Relaxed structures: Fm-3m Ag(100) on Cmcm AgCuS(110)

4 cells of Ag(100) on 1 of AgCuS(110), with [001] along [1-10]; the film is strained by −0.7% and −4.7% in the plane and +3.6% along its normal. The learned potential PET-MAD placed the film on the substrate, for up to three pairs of terminations. DFT then relaxed up to 6 Å on each side of the interface, with the rest of the substrate held and the rest of the film rigid, and the same atoms of each slab alone.

The interface (38 Ag, 14 Cu and 14 S atoms), relaxed in r2SCAN+rVV10:
66
Lattice="3.8927 0 0 0 8.1124 0 0 0 50.4" pbc="T T F"
Cu 1.035 6.071 7.579
S 2.981 6.085 8.291
Ag 0.075 0.081 9.078
Ag 0.077 3.973 9.08
S 1.405 2.026 9.617
Cu 2.826 6.08 10.575
Cu 3.361 2.025 10.83
S 0.901 6.085 11.693
Ag 2.067 0.04 12.337
Ag 2.072 4.019 12.339
S 3.329 2.028 13.068
Cu 0.922 6.084 13.938
Cu 1.398 2.028 14.217
S 2.884 6.084 15.087
Ag 0.166 0 15.775
Ag 0.166 4.056 15.775
S 1.341 2.028 16.463
Cu 2.826 6.084 17.333
Cu 3.303 2.028 17.612
S 0.896 6.084 18.482
Ag 2.071 0 19.17
Ag 2.071 4.056 19.17
S 3.245 2.028 19.858
Cu 0.839 6.084 20.728
Cu 1.315 2.028 21.007
S 2.801 6.084 21.877
Ag 0.083 0 22.564
Ag 0.083 4.056 22.564
S 1.258 2.028 23.252
Cu 2.744 6.084 24.122
Cu 3.22 2.028 24.401
S 0.813 6.084 25.271
Ag 2.108 4.146 26.01
Ag 2.055 8.082 25.975
S 3.173 2.037 26.614
Cu 0.749 6.191 27.525
Cu 1.238 2.098 27.634
S 2.728 6.338 28.675
Ag 3.678 0.211 29.76
S 0.835 2.472 29.762
Ag 0.822 5.358 30.229
Cu 2.782 3.234 30.502
Ag 2.784 5.419 32.283
Ag 0.842 7.412 32.279
Ag 2.778 1.308 32.356
Ag 0.842 3.409 32.411
Ag 0.832 1.329 34.441
Ag 0.833 5.414 34.436
Ag 2.777 7.43 34.422
Ag 2.781 3.362 34.458
Ag 0.831 3.372 36.549
Ag 2.777 5.409 36.544
Ag 0.83 7.434 36.547
Ag 2.776 1.349 36.554
Ag 0.831 1.354 38.669
Ag 2.778 3.382 38.669
Ag 0.831 5.411 38.669
Ag 2.778 7.439 38.669
Ag 2.771 1.349 40.789
Ag 0.825 3.377 40.789
Ag 2.771 5.405 40.789
Ag 0.825 7.433 40.789
Ag 0.824 1.35 42.878
Ag 2.771 3.378 42.878
Ag 0.824 5.407 42.878
Ag 2.771 7.435 42.878

The slab of Cmcm AgCuS(110) alone (14 Ag, 14 Cu and 14 S atoms), relaxed in r2SCAN+rVV10:
42
Lattice="3.8927 0 0 0 8.1124 0 0 0 35.84" pbc="T T F"
Cu 1.035 6.071 6.543
S 2.981 6.085 7.255
Ag 0.075 0.081 8.041
Ag 0.077 3.973 8.044
S 1.405 2.026 8.581
Cu 2.826 6.08 9.539
Cu 3.361 2.025 9.794
S 0.901 6.085 10.657
Ag 2.067 0.04 11.3
Ag 2.072 4.019 11.303
S 3.329 2.028 12.031
Cu 0.922 6.084 12.901
Cu 1.398 2.028 13.18
S 2.884 6.084 14.05
Ag 0.166 0 14.738
Ag 0.166 4.056 14.738
S 1.341 2.028 15.426
Cu 2.826 6.084 16.296
Cu 3.303 2.028 16.575
S 0.896 6.084 17.445
Ag 2.071 0 18.133
Ag 2.071 4.056 18.133
S 3.245 2.028 18.821
Cu 0.839 6.084 19.691
Cu 1.315 2.028 19.97
S 2.801 6.084 20.84
Ag 0.083 0 21.528
Ag 0.083 4.056 21.528
S 1.258 2.028 22.216
Cu 2.744 6.084 23.086
Cu 3.22 2.028 23.365
S 0.813 6.084 24.235
Ag 2.031 4.057 24.915
Ag 2.015 8.102 24.923
S 3.156 2.019 25.629
Cu 1.04 6.082 26.471
Cu 1.211 1.957 26.819
S 2.973 5.907 27.703
Ag 0.969 4.235 28.316
Ag 0.238 7.937 28.288
Cu 3.059 2.293 28.489
S 1.119 1.886 29.303

The strained slab of Fm-3m Ag(100) alone (24 Ag atoms), relaxed in r2SCAN+rVV10:
24
Lattice="3.8927 0 0 0 8.1124 0 0 0 24" pbc="T T F"
Ag 2.763 1.363 6.731
Ag 0.817 3.392 6.731
Ag 2.763 5.42 6.731
Ag 0.817 7.448 6.731
Ag 0.818 1.363 8.822
Ag 2.764 3.391 8.822
Ag 0.818 5.419 8.822
Ag 2.764 7.447 8.822
Ag 2.766 1.363 10.941
Ag 0.82 3.391 10.941
Ag 2.766 5.419 10.941
Ag 0.82 7.448 10.941
Ag 0.822 1.365 13.059
Ag 2.769 3.393 13.059
Ag 0.822 5.421 13.059
Ag 2.769 7.449 13.059
Ag 2.762 1.359 15.179
Ag 0.816 3.387 15.179
Ag 2.762 5.415 15.179
Ag 0.816 7.444 15.179
Ag 0.815 1.361 17.269
Ag 2.761 3.389 17.269
Ag 0.815 5.417 17.269
Ag 2.761 7.445 17.269
